Relaxed point defects in Al2AsP (P-4m2)

Each is one defect in a periodic cell, named by the atoms that it adds and removes. Nearby atoms may have rearranged, and its site needn't be the most stable one. Unless it was free, the lattice is the bulk crystal's, which may come from another functional.

One interstitial H atom (Al24As12HP12, charge +1), loosely relaxed in r2SCAN:
49
Lattice="-3.9431 -7.8862 -5.5773 3.9431 -7.8862 5.5773 -7.8862 3.9431 5.5773" pbc="T T T"
H -2.621 -5.815 -3.671
P -5.985 -5.898 -2.752
Al -1.993 -11.797 -1.483
Al -5.904 -7.899 -1.434
Al -1.951 -7.928 -1.406
Al -5.907 -3.895 -1.439
Al -1.938 -3.843 -1.381
As -3.931 -11.812 -0.001
As -7.858 -7.865 0.017
As -3.931 -7.862 -0.005
As -7.864 -3.924 0.016
As -3.934 -3.929 -0.001
Al -0.46 -13.779 1.146
Al -3.939 -9.838 1.43
Al -7.844 -5.899 1.448
Al -3.923 -5.896 1.444
Al 0.008 -5.897 1.446
Al -3.889 -1.955 1.437
Al -7.698 -1.95 1.428
Al -0.018 -9.824 1.453
Al 0.014 -1.955 1.457
P -5.899 -9.838 2.786
P -1.978 -9.828 2.79
P -9.834 -5.885 2.768
P -5.884 -5.902 2.803
P -1.957 -5.894 2.788
P -5.809 -1.954 2.826
P -1.937 -1.963 2.794
P -9.553 -1.93 2.942
Al -5.883 -11.786 4.133
Al -5.88 -7.884 4.128
Al -1.964 -7.857 4.135
Al 1.944 -7.879 4.098
Al -5.873 -3.936 4.149
Al -1.962 -3.933 4.14
Al -5.877 0.027 4.152
As -7.892 -7.818 5.536
As -3.925 -7.867 5.591
As 0.007 -7.869 5.581
As -7.855 -3.921 5.581
As -3.918 -3.926 5.597
As -7.845 0.024 5.6
Al -3.934 -5.893 7.023
Al -0.055 -5.896 7.014
Al -3.93 -1.953 7.021
P -5.92 -5.901 8.344
P -1.983 -5.889 8.392
P -5.904 -1.954 8.361
As -3.951 -3.963 11.114

One interstitial H atom (Al24As12HP12, charge -1), relaxed in r2SCAN:
49
Lattice="-3.9431 -7.8862 -5.5773 3.9431 -7.8862 5.5773 -7.8862 3.9431 5.5773" pbc="T T T"
Al -3.891 -6.124 -4.019
H -3.741 -7.871 -2.864
P -5.924 -5.898 -2.792
Al -2.187 -7.883 -1.646
Al -5.833 -7.881 -1.483
Al -5.891 -3.935 -1.455
Al -1.911 -11.877 -1.439
Al -1.915 -3.896 -1.43
As -0.102 -7.888 -0.089
As -3.918 -11.822 -0.02
As -7.839 -7.89 -0.039
As -7.864 -3.943 -0.008
As -3.918 -3.942 -0.009
As 0.023 -3.847 0.048
As 0.02 -11.937 0.052
As -3.938 -7.873 0.051
Al -3.917 -9.856 1.437
Al 0.001 -9.866 1.356
Al -7.833 -5.939 1.415
Al 0.007 -5.911 1.357
Al -7.837 -1.955 1.42
Al -3.924 -1.969 1.433
Al -3.915 -5.903 1.458
Al 0.057 -1.789 1.547
P -5.893 -9.857 2.768
P -1.942 -9.855 2.775
P -9.761 -5.994 2.78
P -5.888 -5.919 2.798
P -1.931 -5.905 2.776
P -5.887 -1.961 2.788
P -1.97 -1.977 2.787
P -9.763 -1.891 2.781
Al -5.882 -11.834 4.094
Al -5.925 -7.899 4.148
Al -1.942 -7.878 4.107
Al 1.983 -7.89 4.065
Al -5.956 -3.94 4.14
Al -1.957 -3.941 4.123
Al -5.913 0.012 4.152
As -3.911 -7.882 5.547
As 0.034 -7.89 5.553
As -3.943 -3.945 5.554
Al -3.929 -5.912 6.994
Al 0.018 -5.913 6.99
Al -3.924 -1.966 6.987
P -5.915 -5.911 8.315
P -1.95 -5.922 8.336
P -5.908 -1.98 8.314
As -3.927 -3.956 11.042

One interstitial Cl atom (Al24As12ClP12, charge -1), relaxed in r2SCAN:
49
Lattice="-3.9431 -7.8862 -5.5773 3.9431 -7.8862 5.5773 -7.8862 3.9431 5.5773" pbc="T T T"
Cl -3.933 -7.891 -2.79
P -6.03 -5.821 -2.797
Al -5.896 -7.9 -1.462
Al -1.939 -11.864 -1.437
Al -1.986 -7.875 -1.443
Al -5.956 -3.928 -1.424
Al -1.955 -3.893 -1.429
As -3.943 -11.803 -0.015
As -0.009 -7.878 0.016
As -3.957 -3.974 -0.014
As -7.915 -3.936 0.022
As -3.945 -7.881 0.164
Al 0 -13.816 1.45
Al -0.015 -9.867 1.424
Al -7.838 -5.945 1.43
Al -0.001 -5.892 1.422
Al -3.976 -2.013 1.418
Al 0.014 -1.953 1.446
Al -7.868 -1.938 1.436
Al -3.932 -9.866 1.491
Al -3.923 -5.897 1.504
P -5.916 -9.856 2.787
P -1.954 -9.861 2.81
P 1.945 -9.855 2.765
P -9.74 -6.013 2.794
P -5.897 -5.895 2.815
P -1.937 -5.918 2.807
P -2.066 -2.087 2.773
P -5.915 -1.974 2.79
P -9.767 -1.849 2.795
Al -5.91 -11.841 4.081
Al -5.915 -7.884 4.134
Al -1.945 -7.886 4.129
Al 1.953 -7.883 4.066
Al -1.99 -3.969 4.149
Al -5.913 -0.002 4.13
Al -5.932 -3.931 4.154
As -7.875 -7.899 5.586
As -3.926 -7.877 5.551
As 0.018 -7.896 5.574
As -3.956 -3.948 5.594
As -7.874 0.02 5.575
As -3.931 -0.012 5.556
Al -3.968 -5.922 7.013
Al -0.041 -5.891 6.982
Al -3.945 -1.965 7.014
P -1.99 -5.935 8.337
P -5.927 -1.967 8.343
As -3.951 -3.94 10.991

One interstitial Cl atom (Al24As12ClP12, charge +1), loosely relaxed in r2SCAN:
49
Lattice="-3.9431 -7.8862 -5.5773 3.9431 -7.8862 5.5773 -7.8862 3.9431 5.5773" pbc="T T T"
P -5.871 -6.047 -2.926
P -2.042 -9.85 -2.714
P -2.045 -5.858 -2.688
Al -5.844 -4.13 -1.579
Al -5.906 -7.926 -1.474
Al -2.029 -11.833 -1.385
Al -1.998 -7.867 -1.382
Al -2.061 -3.889 -1.353
As -7.899 -4.803 -0.367
As -0.032 -11.823 0.018
As -3.986 -7.893 0.026
As -7.895 -7.842 -0.023
As -4.045 -3.946 0.049
As -0.046 -3.947 0.031
As -0.045 -7.889 0.058
Al 0.049 -13.83 1.372
Al -3.987 -9.872 1.455
Al -0.061 -9.867 1.481
Al -3.98 -5.928 1.459
Al -0.03 -5.909 1.475
Al -3.998 -1.957 1.45
Al -0.034 -1.978 1.452
Al -7.923 -6.032 1.665
Al -7.926 -1.397 1.806
P -5.945 -9.888 2.82
P -2.035 -9.916 2.83
P 1.904 -9.831 2.835
P -2.008 -5.93 2.799
P 1.946 -5.887 2.818
P -2.013 -2.007 2.779
P -5.921 -5.915 2.854
P -5.928 -1.948 2.862
Al -6.013 -12.002 3.99
Al -2.013 -7.895 4.148
Al -2.01 -3.96 4.139
Al -5.954 -7.896 4.171
Al 1.954 -7.863 4.159
Al -5.989 -3.935 4.184
Al -5.967 0.017 4.178
Cl -4.053 -10.396 5.492
As -0.034 -7.913 5.56
As -3.991 -7.581 5.584
As -0.062 -3.953 5.605
As -3.989 -3.815 5.567
As -7.852 3.904 5.554
Al -0.032 -5.954 6.976
Al -4.056 -5.719 7.046
Al -3.972 -1.918 7.053
P -2.057 -6.026 8.246

One interstitial Cl atom (Al24As12ClP12, atomic moments summing to 0.5 μB), loosely relaxed in r2SCAN:
49
Lattice="-3.9431 -7.8862 -5.5773 3.9431 -7.8862 5.5773 -7.8862 3.9431 5.5773" pbc="T T T"
As -3.952 -7.848 -5.54
P -5.862 -5.927 -2.791
Cl -2.564 -6.497 -1.724
Al -2.049 -11.831 -1.526
Al -1.943 -3.771 -1.55
Al -5.87 -7.918 -1.437
Al -5.876 -3.969 -1.425
Al -2.028 -8.469 -1.024
As -7.868 -7.876 -0.02
As -7.865 -3.951 0.001
As -3.884 -3.964 -0.025
As -4.078 -8.124 0.24
Al -0.034 -13.656 1.305
Al -7.726 -1.893 1.285
Al -3.909 -5.969 1.407
Al -7.864 -5.918 1.438
Al -0.005 -5.896 1.363
Al -3.918 -1.998 1.417
Al -0.045 -1.967 1.403
Al 0.051 -9.87 1.475
Al -4.013 -10.036 1.619
P -9.752 -1.023 1.981
P -9.893 -5.966 2.717
P -1.931 -5.897 2.726
P -1.94 -9.895 2.809
P -5.887 -5.914 2.755
P -5.882 -1.974 2.773
P -1.964 -1.992 2.785
P -5.984 -9.912 2.892
Al -5.909 -7.871 4.129
Al -1.887 -7.858 4.051
Al 1.986 -7.77 4.142
Al -5.9 -3.96 4.1
Al -1.966 -3.96 4.126
Al -5.896 0.004 4.113
Al -5.938 -11.869 4.192
As -7.974 -7.763 5.44
As -3.847 -7.788 5.45
As -7.892 0.014 5.505
As 0.022 -7.896 5.578
As -7.823 -3.994 5.607
As -0.01 -3.991 5.59
As -3.935 -3.916 5.552
Al -3.917 -5.88 6.991
Al 0.025 -5.948 7.036
Al -3.934 -1.958 7.006
P -5.934 -1.94 8.308
P -1.956 -5.911 8.365
P -5.868 -5.731 8.365

One interstitial F atom (Al24As12FP12, charge +1), loosely relaxed in r2SCAN:
49
Lattice="-3.9431 -7.8862 -5.5773 3.9431 -7.8862 5.5773 -7.8862 3.9431 5.5773" pbc="T T T"
As -3.954 -7.871 -5.552
P -5.886 -5.925 -2.78
F -2.336 -6.797 -2.072
Al -2.03 -11.865 -1.474
Al -5.901 -7.915 -1.442
Al -5.904 -3.962 -1.432
Al -1.957 -3.76 -1.428
Al -2.009 -8.336 -1.139
As -7.89 -3.956 0.001
As -3.921 -3.987 -0.009
As -4.017 -7.997 0.123
Al -0.107 -13.688 1.289
Al -7.755 -1.955 1.348
Al -3.917 -5.95 1.446
Al -7.865 -5.928 1.436
Al -0.03 -5.901 1.439
Al -3.923 -2.003 1.436
Al -0.028 -1.966 1.441
Al -3.992 -9.945 1.532
Al -0.01 -9.838 1.474
P -9.838 -1.483 2.418
P -9.868 -5.993 2.749
P -5.963 -9.881 2.836
P -1.98 -9.874 2.821
P -5.9 -5.916 2.772
P -1.97 -5.924 2.802
P 1.95 -5.918 2.767
P -5.891 -1.982 2.796
P -1.968 -1.995 2.798
Al -5.93 -7.878 4.114
Al -1.963 -7.891 4.142
Al -5.906 -3.964 4.124
Al -1.97 -3.957 4.15
Al -5.909 -0.001 4.135
Al -5.939 -11.84 4.158
Al 1.955 -7.834 4.152
As -7.936 -7.778 5.498
As -0.005 -7.903 5.6
As -3.962 -7.835 5.568
As -0.01 -3.979 5.604
As -7.857 -3.944 5.599
As -3.944 -3.933 5.57
As -7.885 0.007 5.569
As -3.937 -0.002 5.57
Al -3.925 -5.874 7.023
Al 0.001 -5.94 7.044
Al -3.955 -1.97 7.011
P -1.972 -5.916 8.385
P -5.906 -5.815 8.35

One interstitial F atom (Al24As12FP12, atomic moments summing to 0.5 μB), loosely relaxed in r2SCAN:
49
Lattice="-3.9431 -7.8862 -5.5773 3.9431 -7.8862 5.5773 -7.8862 3.9431 5.5773" pbc="T T T"
Al -3.896 -6.1 -3.98
F -3.776 -7.885 -2.869
P -5.95 -5.887 -2.789
Al -2.13 -7.881 -1.589
Al -5.853 -7.891 -1.472
Al -1.933 -11.887 -1.443
Al -5.906 -3.939 -1.441
Al -1.939 -3.878 -1.426
As -0.076 -7.885 -0.089
As -3.922 -11.824 -0.027
As -7.845 -7.892 -0.035
As -7.88 -3.938 0
As -3.928 -3.949 -0.008
As -3.94 -7.879 0.059
Al -3.914 -9.86 1.431
Al -0.006 -9.87 1.411
Al -7.824 -5.941 1.412
Al 0.001 -5.896 1.405
Al -3.93 -1.978 1.424
Al -7.834 -1.947 1.422
Al -3.918 -5.909 1.457
Al 0.055 -1.783 1.592
P -5.889 -9.856 2.754
P -1.951 -9.866 2.782
P -9.735 -6.004 2.79
P -5.887 -5.914 2.795
P -1.939 -5.909 2.779
P -5.888 -1.964 2.784
P -1.993 -2.003 2.788
P -9.746 -1.867 2.796
Al -5.855 -11.834 4.061
Al -5.891 -7.903 4.124
Al -1.936 -7.884 4.107
Al 1.948 -7.887 4.05
Al -5.928 -3.939 4.132
Al -1.964 -3.95 4.129
Al -5.888 0.014 4.13
As -3.904 -7.882 5.542
As -7.856 -7.986 5.587
As 0.031 -7.893 5.553
As -3.941 -3.944 5.563
As -7.855 0.106 5.589
Al -3.925 -5.916 6.987
Al 0.013 -5.911 6.979
Al -3.921 -1.966 6.984
P -5.911 -5.912 8.309
P -1.951 -5.928 8.324
P -5.909 -1.977 8.307
As -3.926 -3.939 10.979

One interstitial F atom (Al48As24FP24, charge -1), relaxed in r2SCAN:
97
Lattice="0 7.8862 11.1547 7.8862 -11.8293 0 7.8862 11.8293 0" pbc="T T T"
As 7.883 -3.961 0.007
As 11.828 -3.947 0.003
As 3.938 -0.004 0.013
As 7.888 -0.004 0.01
As 11.837 -0.003 0.008
As 7.887 3.953 0.009
As 7.882 -7.977 0.066
As 7.887 7.973 0.071
Al 7.888 -5.954 1.429
Al 3.981 -1.996 1.437
Al 7.89 -1.982 1.446
Al 11.82 -1.982 1.447
Al 3.981 1.992 1.432
Al 7.892 1.973 1.444
Al 11.822 1.979 1.441
Al 3.947 5.916 1.448
Al 7.889 5.948 1.43
Al 11.836 5.907 1.447
Al 7.912 -10.037 1.548
Al 7.911 10.036 1.55
F 8.023 11.827 2.72
P 5.92 -5.911 2.796
P 9.856 -5.893 2.792
P 5.932 -1.968 2.802
P 9.852 -1.965 2.798
P 5.932 1.966 2.797
P 9.854 1.959 2.793
P 13.757 1.999 2.804
P 2.056 2.063 2.792
P 5.92 5.907 2.794
P 9.858 5.888 2.789
P 5.871 9.824 2.807
P 9.942 9.762 2.794
Al 9.671 11.829 3.985
Al 5.914 -3.943 4.142
Al 9.861 -3.934 4.144
Al 5.917 3.937 4.14
Al 9.861 3.927 4.139
Al 13.795 3.95 4.146
Al 5.907 7.871 4.148
Al 5.957 11.828 4.124
Al 5.866 0.001 4.163
Al 9.857 -0.002 4.155
Al 1.997 3.983 4.153
Al 9.882 7.84 4.153
As 3.826 0.008 5.511
As 7.886 -3.945 5.584
As 7.867 0 5.577
As 11.844 0.008 5.576
As 0.006 3.938 5.581
As 3.959 3.94 5.6
As 7.889 3.938 5.583
As 11.824 3.935 5.592
As 3.941 7.88 5.598
As 7.891 7.884 5.583
As 11.84 7.878 5.604
As 7.871 11.829 5.661
Al 7.891 -5.921 7.019
Al 7.882 -1.969 7.019
Al 3.935 1.935 7.005
Al 7.883 1.965 7.025
Al 11.826 1.962 7.035
Al 3.956 5.905 7.033
Al 7.89 5.914 7.02
Al 11.829 5.902 7.03
Al 7.887 9.845 7.048
Al 3.947 9.873 7.015
Al 11.813 9.898 6.984
Al 7.887 13.809 7.052
P 5.893 -1.953 8.342
P 9.862 -1.958 8.357
P 5.911 1.95 8.367
P 9.848 1.96 8.383
P 1.98 5.898 8.363
P 5.925 5.911 8.38
P 9.854 5.912 8.377
P 13.799 5.9 8.362
P 5.908 9.848 8.382
P 9.865 9.85 8.378
P 5.911 13.82 8.389
P 9.862 13.812 8.387
Al 5.943 -0.012 9.738
Al 9.827 -0.01 9.746
Al 5.918 3.923 9.706
Al 9.855 3.935 9.719
Al 1.991 7.886 9.675
Al 5.91 7.881 9.73
Al 9.866 7.883 9.726
Al 13.776 7.894 9.663
Al 5.922 11.835 9.711
Al 9.856 11.83 9.715
Al 9.834 15.777 9.749
Al 5.944 15.782 9.752
As 7.879 -3.944 11.027
As 3.952 3.928 11.149
As 3.95 11.843 11.145
As 11.829 11.831 11.152

One interstitial N atom (Al24As12NP12, charge -3), loosely relaxed in r2SCAN:
49
Lattice="-3.9431 -7.8862 -5.5773 3.9431 -7.8862 5.5773 -7.8862 3.9431 5.5773" pbc="T T T"
Al -3.93 -6.31 -3.853
N -3.91 -7.896 -2.798
P -6.046 -5.804 -2.795
Al -5.49 -7.903 -1.732
Al -2.343 -7.881 -1.715
Al -1.897 -11.885 -1.422
Al -5.948 -3.932 -1.419
Al -1.895 -3.861 -1.38
As -7.709 -7.901 -0.135
As -0.163 -7.88 -0.078
As -3.947 -11.799 -0.021
As -3.952 -3.971 0.002
As -7.919 -3.932 0.031
As -0.005 -11.996 0.113
As 0.038 -3.77 0.105
As -3.934 -7.877 0.193
Al -0.034 -9.881 1.347
Al -0.015 -5.878 1.344
Al -7.825 -6.001 1.39
Al -3.981 -2.002 1.439
Al -3.936 -9.859 1.492
Al -3.932 -5.904 1.524
Al -7.882 -1.935 1.46
Al 0.033 -1.589 1.715
P 1.919 -9.849 2.748
P -5.92 -9.859 2.783
P -1.954 -9.867 2.81
P -9.693 -6.052 2.794
P -5.91 -5.91 2.834
P -1.932 -5.913 2.806
P -2.077 -2.105 2.771
P -5.926 -1.959 2.808
P -9.748 -1.803 2.831
Al 1.964 -7.871 4.034
Al -5.921 -11.841 4.081
Al -1.949 -7.885 4.115
Al -2.005 -3.964 4.149
Al -5.976 -7.902 4.179
Al -6.01 -3.935 4.172
Al -5.894 0.011 4.207
As -3.928 -7.881 5.547
As 0.022 -7.894 5.564
As -3.987 -3.951 5.589
Al -3.978 -5.92 7.022
Al -0.038 -5.89 6.984
Al -3.938 -1.919 6.964
P -1.988 -5.94 8.336
P -5.936 -1.965 8.3
As -3.96 -3.943 10.962

One interstitial N atom (Al24As12NP12, charge -1), loosely relaxed in r2SCAN:
49
Lattice="-3.9431 -7.8862 -5.5773 3.9431 -7.8862 5.5773 -7.8862 3.9431 5.5773" pbc="T T T"
Al -3.861 -6.079 -3.942
P -5.949 -5.917 -2.769
N -2.717 -6.758 -2.639
Al -2.168 -7.998 -1.464
Al -1.896 -3.758 -1.47
Al -1.959 -11.864 -1.423
Al -5.909 -7.872 -1.415
Al -5.894 -3.948 -1.441
As -0.092 -7.854 -0.097
As -7.88 -7.867 0.018
As -3.885 -3.961 -0.034
As -7.853 -3.921 0.034
As -0.037 -11.926 0.06
As -4.005 -7.956 0.114
Al -0.028 -9.859 1.363
Al -3.925 -5.925 1.44
Al -0.004 -5.897 1.375
Al -3.848 -1.982 1.417
Al 0.065 -1.952 1.448
Al -7.687 -1.883 1.373
Al -3.978 -9.905 1.513
Al -7.866 -5.903 1.474
P -9.638 -1.458 2.501
P -5.942 -9.872 2.841
P -1.961 -9.853 2.792
P -9.829 -6.006 2.807
P -5.893 -5.917 2.812
P -1.938 -5.882 2.76
P 1.947 -5.898 2.761
P -5.784 -1.963 2.78
P -1.907 -1.953 2.795
Al -1.928 -7.85 4.094
Al 1.991 -7.827 4.114
Al -5.932 -3.929 4.126
Al -1.955 -3.924 4.133
Al -5.892 0.007 4.133
Al -5.909 -11.83 4.18
Al -5.947 -7.893 4.194
As -3.879 -7.81 5.518
As 0.026 -7.882 5.568
As -0.004 -3.957 5.598
As -3.945 -3.907 5.564
As -7.855 0.054 5.579
Al -3.931 -5.873 7.005
Al -0.009 -5.926 7.032
Al -3.949 -1.953 7.03
P -5.928 -5.781 8.304
P -1.975 -5.902 8.378
As -3.946 -3.944 11.145

One interstitial N atom (Al24As12NP12, charge +1), loosely relaxed in r2SCAN:
49
Lattice="-3.9431 -7.8862 -5.5773 3.9431 -7.8862 5.5773 -7.8862 3.9431 5.5773" pbc="T T T"
Al -4.051 -6.092 -3.97
N -2.613 -6.558 -2.815
P -6.026 -5.934 -2.732
Al -2.166 -7.973 -1.636
Al -1.951 -11.877 -1.386
Al -5.943 -7.918 -1.427
Al -5.937 -3.939 -1.445
Al -2.005 -3.556 -1.444
As -3.945 -11.837 0.018
As -7.873 -7.9 0.036
As -3.971 -7.907 -0.001
As -3.934 -3.954 -0.037
As -0.037 -0.029 -0.003
As 0.024 -11.932 0.129
As -7.874 -3.941 0.06
Al -3.969 -9.868 1.448
Al -0.08 -9.814 1.359
Al -0.043 -5.951 1.382
Al -3.921 -5.935 1.424
Al -7.483 -1.977 1.404
Al -3.808 -1.98 1.412
Al 0.043 -2.021 1.414
Al -7.83 -5.94 1.47
P 1.936 -5.872 2.747
P -5.923 -9.855 2.82
P -1.998 -9.854 2.789
P -9.827 -6.029 2.757
P -5.873 -5.943 2.82
P -1.973 -5.923 2.782
P -5.673 -1.973 2.841
P -1.887 -1.994 2.782
P -9.343 -1.462 2.772
Al -1.96 -7.891 4.129
Al 1.929 -7.768 4.128
Al -5.894 -3.964 4.143
Al -1.952 -3.953 4.13
Al -5.855 0.02 4.133
Al -5.919 -11.794 4.186
Al -5.93 -7.915 4.192
As -8.003 -3.915 5.404
As -7.88 -0.034 5.497
As -3.936 -7.853 5.636
As -0.011 -7.876 5.592
As -3.922 -3.93 5.578
Al -3.929 -5.852 7.049
Al -0.058 -5.908 7.031
Al -3.947 -1.978 7.038
P -5.967 -5.684 8.272
P -1.987 -5.882 8.415

One interstitial N atom (Al24As12NP12, charge -2, atomic moments summing to 0.5 μB), loosely relaxed in r2SCAN:
49
Lattice="-3.9431 -7.8862 -5.5773 3.9431 -7.8862 5.5773 -7.8862 3.9431 5.5773" pbc="T T T"
Al -3.93 -6.302 -3.813
N -3.906 -7.892 -2.791
P -6.045 -5.797 -2.785
Al -5.498 -7.898 -1.719
Al -2.338 -7.879 -1.698
Al -1.939 -11.901 -1.436
Al -5.947 -3.927 -1.406
Al -1.924 -3.847 -1.38
As -7.71 -7.899 -0.135
As -0.169 -7.883 -0.087
As -3.955 -11.803 -0.019
As -3.957 -3.969 0.013
As -7.916 -3.932 0.042
As -0.002 -11.998 0.058
As 0.038 -3.77 0.071
As -3.935 -7.88 0.196
Al -0.042 -9.886 1.383
Al -7.825 -6.004 1.389
Al -0.026 -5.876 1.37
Al -3.977 -1.997 1.44
Al -3.93 -9.864 1.488
Al -3.934 -5.906 1.525
Al -7.872 -1.931 1.458
Al 0.032 -1.59 1.746
P 1.926 -9.852 2.744
P -5.918 -9.864 2.771
P -1.959 -9.868 2.819
P -9.692 -6.052 2.803
P -5.916 -5.908 2.834
P -1.939 -5.912 2.811
P -2.078 -2.102 2.784
P -5.923 -1.96 2.813
P -9.74 -1.799 2.838
Al 1.932 -7.869 4.02
Al -5.884 -11.838 4.064
Al -5.937 -7.914 4.149
Al -1.948 -7.883 4.119
Al -2.01 -3.968 4.155
Al -6.003 -3.937 4.172
Al -5.871 0.02 4.188
As -3.925 -7.881 5.549
As 0.021 -7.89 5.569
As -3.99 -3.951 5.589
Al -3.971 -5.919 7.014
Al -0.033 -5.889 6.983
Al -3.936 -1.919 6.954
P -1.987 -5.936 8.331
P -5.936 -1.967 8.288
As -3.955 -3.963 10.926

One interstitial N atom (Al24As12NP12, atomic moments summing to 0.5 μB), loosely relaxed in r2SCAN:
49
Lattice="-3.9431 -7.8862 -5.5773 3.9431 -7.8862 5.5773 -7.8862 3.9431 5.5773" pbc="T T T"
Al -4.007 -6.147 -3.961
N -2.681 -6.633 -2.742
P -6.011 -5.937 -2.743
Al -2.188 -7.954 -1.549
Al -1.931 -11.883 -1.379
Al -5.946 -7.902 -1.404
Al -5.919 -3.942 -1.449
Al -1.941 -3.652 -1.423
As -0.113 -7.856 -0.133
As -3.94 -11.843 0.02
As -7.895 -7.877 0.037
As -3.92 -3.956 -0.034
As -7.873 -3.932 0.036
As -0.024 -0.049 -0.014
As 0.042 -11.959 0.131
As -3.998 -7.928 0.063
Al -7.59 -1.904 1.337
Al -0.044 -9.839 1.365
Al -3.924 -5.926 1.437
Al -0.009 -5.918 1.377
Al -3.842 -1.977 1.416
Al -3.971 -9.887 1.476
Al -7.855 -5.912 1.479
Al 0.064 -2.001 1.454
P -9.454 -1.462 2.661
P -5.928 -9.864 2.827
P -1.974 -9.854 2.78
P -9.819 -6.006 2.815
P -5.887 -5.925 2.819
P -1.942 -5.889 2.756
P 1.955 -5.888 2.766
P -5.757 -1.959 2.799
P -1.906 -1.969 2.791
Al -1.929 -7.856 4.084
Al 1.965 -7.813 4.119
Al -5.923 -3.936 4.132
Al -1.951 -3.935 4.128
Al -5.888 0.017 4.136
Al -5.92 -11.816 4.174
Al -5.912 -7.905 4.188
As -3.869 -7.812 5.531
As 0.01 -7.882 5.57
As -3.936 -3.914 5.565
As -7.863 0.022 5.563
Al -3.931 -5.865 7.012
Al -0.044 -5.925 7.023
Al -3.945 -1.966 7.035
P -5.945 -5.747 8.289
P -1.988 -5.895 8.388

One interstitial Fe atom (Al24As12FeP12, charge +2, atomic moments summing to 3.6 μB), relaxed in r2SCAN:
49
Lattice="-3.9431 -7.8862 -5.5773 3.9431 -7.8862 5.5773 -7.8862 3.9431 5.5773" pbc="T T T"
P -1.961 -9.885 -2.768
P -5.996 -5.94 -2.72
Al -1.993 -11.862 -1.443
Al -5.917 -7.933 -1.409
Al -1.972 -7.93 -1.429
Al -5.916 -3.931 -1.434
Al -1.98 -3.939 -1.441
As -3.94 -11.846 0.022
As 0.007 -11.849 0.014
As -7.874 -7.904 0.036
As -3.944 -7.9 0.013
As 0.001 -7.897 0.003
As -3.948 -3.965 -0.002
As -0.013 -3.961 0.007
As -11.791 -3.925 0.006
As -7.924 -3.936 0.005
Al -3.921 -9.874 1.446
Al -3.914 -5.927 1.43
Al -3.89 -1.998 1.431
Al 0.015 -9.846 1.466
Al -7.908 -5.932 1.457
Al -0.019 -5.933 1.454
Al 0.025 -2.003 1.465
Al -0.129 -13.783 1.553
Al -7.75 -2.013 1.575
P -5.916 -9.881 2.834
P -1.964 -9.882 2.787
P 1.975 -9.862 2.808
P -5.903 -5.857 2.751
P -1.98 -5.938 2.813
P 1.958 -5.928 2.793
P -9.856 -1.991 2.763
P -5.816 -1.999 2.85
P -1.947 -1.985 2.794
Al -5.908 -11.984 4.016
Al -5.954 -7.787 4.04
Al -1.957 -7.924 4.122
Al 1.961 -7.876 4.128
Al -1.954 -3.961 4.137
Al -5.891 -3.959 4.192
Al -5.905 -0.04 4.193
Fe -5.92 -9.878 5.601
As -3.982 -7.958 5.577
As 0.004 -7.92 5.58
As -3.908 -3.97 5.603
Al -3.984 -5.944 7.019
Al -0.007 -5.948 6.988
Al -3.967 -1.995 7.04
P -1.983 -6.035 8.32

One interstitial Fe atom (Al24As12FeP12, charge +4, atomic moments summing to 3.7 μB), relaxed in r2SCAN:
49
Lattice="-3.9431 -7.8862 -5.5773 3.9431 -7.8862 5.5773 -7.8862 3.9431 5.5773" pbc="T T T"
P -1.956 -9.88 -2.764
P -6.026 -5.909 -2.708
Al -1.979 -3.92 -1.45
Al -1.971 -11.864 -1.445
Al -5.931 -7.915 -1.412
Al -1.97 -7.924 -1.44
Al -5.923 -3.885 -1.435
As -3.93 -11.834 -0.008
As -7.883 -7.883 0.02
As -3.948 -7.873 -0.014
As -0.015 -3.956 -0.007
As -7.966 -3.885 -0.022
As -3.953 -3.935 -0.022
Al -3.907 -9.857 1.435
Al -7.931 -5.914 1.45
Al -3.917 -5.905 1.432
Al -3.889 -1.972 1.445
Al 0.047 -9.821 1.464
Al -0.013 -5.923 1.463
Al 0.032 -2.012 1.482
Al -0.154 -13.806 1.591
Al -7.746 -1.956 1.579
P -5.918 -5.8 2.712
P -9.862 -1.977 2.749
P -5.909 -9.853 2.809
P -1.946 -9.867 2.751
P 1.986 -9.843 2.808
P -1.982 -5.919 2.793
P 1.964 -5.917 2.787
P -5.816 -1.967 2.839
P -1.946 -1.961 2.784
Al -5.949 -11.967 3.982
Al -5.918 -7.744 3.98
Al -1.944 -7.91 4.099
Al 1.962 -7.855 4.123
Al -1.949 -3.946 4.122
Al -5.889 -3.926 4.179
Al -5.911 -0.011 4.184
As -3.984 -7.929 5.534
As -7.849 -11.8 5.584
Fe -5.914 -9.853 5.571
As -7.823 -7.929 5.579
As 0.003 -7.906 5.558
As -7.879 -3.935 5.558
As -3.903 -3.94 5.576
Al -3.992 -5.908 7.006
Al -0.018 -5.926 6.992
Al -3.975 -1.975 7.031
P -1.995 -6.025 8.293

One interstitial Fe atom (Al24As12FeP12, atomic moments summing to 2.1 μB), relaxed in r2SCAN:
49
Lattice="-3.9431 -7.8862 -5.5773 3.9431 -7.8862 5.5773 -7.8862 3.9431 5.5773" pbc="T T T"
P -1.973 -9.861 -2.789
P -5.935 -5.916 -2.772
Al -1.975 -7.883 -1.46
Al -1.972 -3.948 -1.468
Al -1.976 -11.835 -1.446
Al -5.917 -7.893 -1.433
Al -5.916 -3.927 -1.444
As -3.945 -11.827 0.004
As -0.002 -11.829 -0.002
As -7.881 -7.887 0.015
As -3.941 -7.887 0
As -7.885 -3.939 0
As -3.937 -3.944 -0.01
As -0.006 -3.945 -0.007
Al -3.943 -9.857 1.449
Al 0.006 -9.855 1.434
Al -7.895 -5.907 1.442
Al -3.935 -5.911 1.429
Al -0.005 -5.915 1.432
Al -3.925 -1.974 1.43
Al 0.005 -1.973 1.437
Al -0.051 -13.8 1.464
Al -7.83 -1.969 1.468
P -5.91 -9.858 2.815
P -1.966 -9.855 2.781
P -5.909 -5.895 2.778
P -1.971 -5.912 2.787
P 1.964 -5.913 2.785
P -9.855 -1.974 2.755
P -5.882 -1.973 2.806
P -1.964 -1.971 2.789
Al -5.915 -11.877 4.107
Al -1.969 -7.889 4.126
Al 1.971 -7.88 4.127
Al -5.911 -7.845 4.111
Al -5.907 -3.943 4.15
Al -1.971 -3.943 4.134
Al -5.908 -0.003 4.152
Fe -5.918 -9.868 5.592
As -3.936 -7.885 5.578
As 0.003 -7.889 5.572
As 3.941 -7.887 5.575
As -7.891 -3.941 5.569
As -3.935 -3.938 5.587
Al -3.955 -5.916 7.014
Al -0.001 -5.919 7.005
Al -3.94 -1.97 7.037
P -5.915 -5.911 8.362
P -1.972 -5.939 8.353
